Relaxed point defects in CuInSeS (I212121)

Each is one defect in a periodic cell, named by the atoms that it adds and removes. Nearby atoms may have rearranged, and its site needn't be the most stable one. Unless it was free, the lattice is the bulk crystal's, which may come from another functional.

In in place of one Se atom (Cu12In13S12Se11, charge -1), loosely relaxed in r2SCAN:
48
Lattice="-2.8268 -8.4944 -5.7057 2.8268 -8.4944 5.7057 -11.3071 0 0" pbc="T T T"
In -11.315 -9.87 -4.28
In -5.749 -9.919 -4.219
Cu -8.511 -7.003 -4.074
Cu -3.087 -7.406 -3.806
S -4.172 -11.324 -2.861
S -9.763 -11.223 -2.924
S -4.118 -5.644 -2.866
S -7.236 -8.445 -2.845
S -9.751 -5.578 -2.826
S -1.518 -8.576 -2.72
Cu -8.464 -9.913 -1.592
Cu -8.456 -4.203 -1.579
Cu -2.833 -4.201 -1.628
Cu -2.863 -9.993 -1.54
In -5.69 -7.052 -1.452
In -11.247 -7.015 -1.481
In -11.047 -12.883 -1.393
In -5.715 -12.721 -1.43
Se -7 -16.77 -0.053
Se -1.439 -5.426 -0.054
Se -1.518 -16.772 0.022
In -9.914 -15.111 -0.016
Se -4.268 -14.341 -0.011
Se -7.136 -11.161 0.01
Se -1.382 -11.151 -0.039
Se -9.916 -8.685 -0.023
Se -4.271 -8.689 -0.014
Se -7.08 -5.438 0.016
Se -9.913 -2.981 -0.018
Se -4.259 -3.047 -0.02
In -8.79 -12.885 1.361
In -2.811 -12.715 1.391
In -2.832 -7.054 1.406
In -8.583 -7.02 1.445
Cu -5.662 -9.997 1.519
Cu -0.059 -9.9 1.563
Cu -5.693 -4.207 1.58
Cu -0.056 -4.208 1.553
S -7.004 -8.57 2.692
S -4.346 -11.325 2.832
S -1.29 -8.437 2.814
S -4.404 -5.646 2.819
S 1.225 -5.59 2.8
S 1.243 -11.216 2.884
Cu -5.438 -7.398 3.774
Cu -0.023 -7.005 4.059
In -8.512 -9.87 4.245
In -2.772 -9.916 4.186

In in place of one Se atom (Cu12In13S12Se11, charge -3), loosely relaxed in r2SCAN:
48
Lattice="-2.8268 -8.4944 -5.7057 2.8268 -8.4944 5.7057 -11.3071 0 0" pbc="T T T"
In -5.878 -10.037 -4.254
In -11.257 -9.968 -4.245
Cu -8.504 -7.04 -4.083
Cu -2.94 -7.701 -3.915
S -3.185 -5.569 -3.424
S -4.219 -11.326 -2.872
S -7.295 -8.552 -2.876
S -9.793 -11.321 -2.814
S -9.725 -5.605 -2.795
S -1.433 -8.742 -2.651
In -5.734 -6.618 -1.929
Cu -2.627 -4.236 -1.693
Cu -8.465 -4.139 -1.578
Cu -8.508 -9.932 -1.544
Cu -3.042 -9.93 -1.485
In -11.25 -7.051 -1.49
In -5.684 -12.721 -1.376
In -11.282 -12.812 -1.215
Se -4.44 -8.424 -0.211
Se -4.274 -3.196 -0.155
Se -7.002 -16.845 -0.027
Se -4.28 -14.348 0.009
Se -7.045 -11.064 0.018
Se -9.937 -8.687 0.037
Se -1.401 -5.476 -0.004
Se -9.956 -2.98 0.018
Se -1.6 -16.881 0.052
In -9.922 -14.925 0.062
Se -1.661 -11.158 0.101
Se -7.191 -5.426 0.069
In -8.646 -12.806 1.343
In -2.915 -7.094 1.362
Cu -0.131 -9.951 1.532
Cu -5.609 -9.778 1.47
In -8.612 -6.978 1.5
Cu -5.742 -4.257 1.595
Cu -0.071 -4.217 1.601
In -2.709 -13.017 1.742
S -4.435 -11.245 2.781
S 1.353 -11.116 2.845
S -6.981 -8.472 2.762
S -1.358 -8.46 2.806
S -4.374 -5.62 2.84
S 1.147 -5.618 2.879
Cu -5.411 -7.32 3.886
Cu -0.106 -7.059 4.094
In -2.83 -9.973 4.161
In -8.472 -9.804 4.28

In in place of one Se atom (Cu12In13S12Se11, charge -2, atomic moments summing to 0.7 μB), loosely relaxed in r2SCAN:
48
Lattice="-2.8268 -8.4944 -5.7057 2.8268 -8.4944 5.7057 -11.3071 0 0" pbc="T T T"
In -11.28 -9.952 -4.233
In -5.843 -10.004 -4.242
Cu -8.509 -7.05 -4.059
Cu -3.034 -7.548 -3.835
S -3.298 -5.404 -3.369
S -4.211 -11.334 -2.866
S -7.312 -8.575 -2.863
S -9.798 -11.331 -2.841
S -9.722 -5.604 -2.774
S -1.482 -8.666 -2.689
In -5.62 -6.757 -1.937
Cu -2.662 -4.143 -1.61
Cu -8.498 -9.98 -1.547
Cu -3.025 -9.912 -1.515
In -11.251 -7.053 -1.469
Cu -8.448 -4.171 -1.538
In -5.696 -12.736 -1.391
In -11.279 -12.842 -1.299
Se -4.446 -8.519 -0.147
Se -4.288 -3.142 -0.104
Se -7.023 -16.83 -0.022
Se -4.273 -14.355 0.022
Se -7.122 -11.162 0.041
Se -1.577 -11.103 0.002
Se -9.92 -8.697 0.012
Se -7.093 -5.473 -0.002
Se -1.428 -5.482 -0.013
Se -9.944 -2.99 0.019
Se -1.57 -16.823 0.063
In -9.933 -14.92 0.056
In -2.928 -7.109 1.364
In -8.552 -7.001 1.438
In -8.713 -12.84 1.48
Cu -5.638 -9.911 1.484
Cu -0.112 -9.917 1.526
In -2.707 -12.895 1.582
Cu -5.747 -4.273 1.58
Cu -0.083 -4.233 1.589
S -6.962 -8.509 2.745
S -4.382 -11.32 2.799
S -1.356 -8.457 2.807
S -4.39 -5.634 2.838
S 1.178 -5.646 2.816
S 1.338 -11.073 2.883
Cu -5.425 -7.339 3.874
Cu -0.094 -7.043 4.076
In -2.826 -9.953 4.174
In -8.451 -9.789 4.303

In in place of one Cu atom (Cu11In13S12Se12, charge +2), loosely relaxed in r2SCAN:
48
Lattice="-2.8268 -8.4944 -5.7057 2.8268 -8.4944 5.7057 -11.3071 0 0" pbc="T T T"
In -11.23 -9.96 -4.312
In -5.728 -9.994 -4.17
In -2.83 -7.07 -4.222
Cu -8.49 -7.085 -4.106
S -7.216 -8.486 -2.851
S -9.745 -5.657 -2.855
S -9.745 -11.323 -2.848
S -4.104 -11.337 -2.843
S -1.464 -8.562 -2.774
S -4.193 -5.58 -2.775
Cu -8.473 -9.912 -1.593
Cu -2.844 -9.949 -1.553
Cu -8.474 -4.251 -1.592
Cu -2.795 -4.211 -1.571
In -5.656 -12.762 -1.455
In -11.38 -12.673 -1.524
In -5.729 -7.132 -1.37
In -11.226 -7.021 -1.377
Se -9.785 -14.263 -0.116
Se -7.051 -16.77 0
Se -4.254 -14.369 0.019
Se -7.045 -11.102 -0.021
Se -1.404 -11.104 0.029
Se -9.878 -8.714 0.01
Se -4.231 -8.708 0.007
Se -7.089 -5.445 0.02
Se -1.419 -5.439 -0.003
Se -9.895 -3.055 0.012
Se -4.26 -3.046 -0.011
In -2.921 -12.669 1.415
In -2.827 -7.072 1.446
In -8.408 -12.671 1.502
In -8.489 -7.083 1.467
Cu -5.664 -9.911 1.593
Cu 0.008 -9.895 1.601
Cu -5.664 -4.256 1.594
Cu -0.017 -4.255 1.592
S 1.285 -11.314 2.841
S -1.282 -8.48 2.836
S -4.365 -5.657 2.837
S 1.27 -5.657 2.843
S -4.393 -11.298 2.875
S -6.939 -8.492 2.851
Cu -5.572 -7.147 4.052
Cu -0.068 -7.01 4.068
In -8.416 -9.962 4.208
In -2.809 -9.893 4.233
Se 1.285 -8.382 5.61
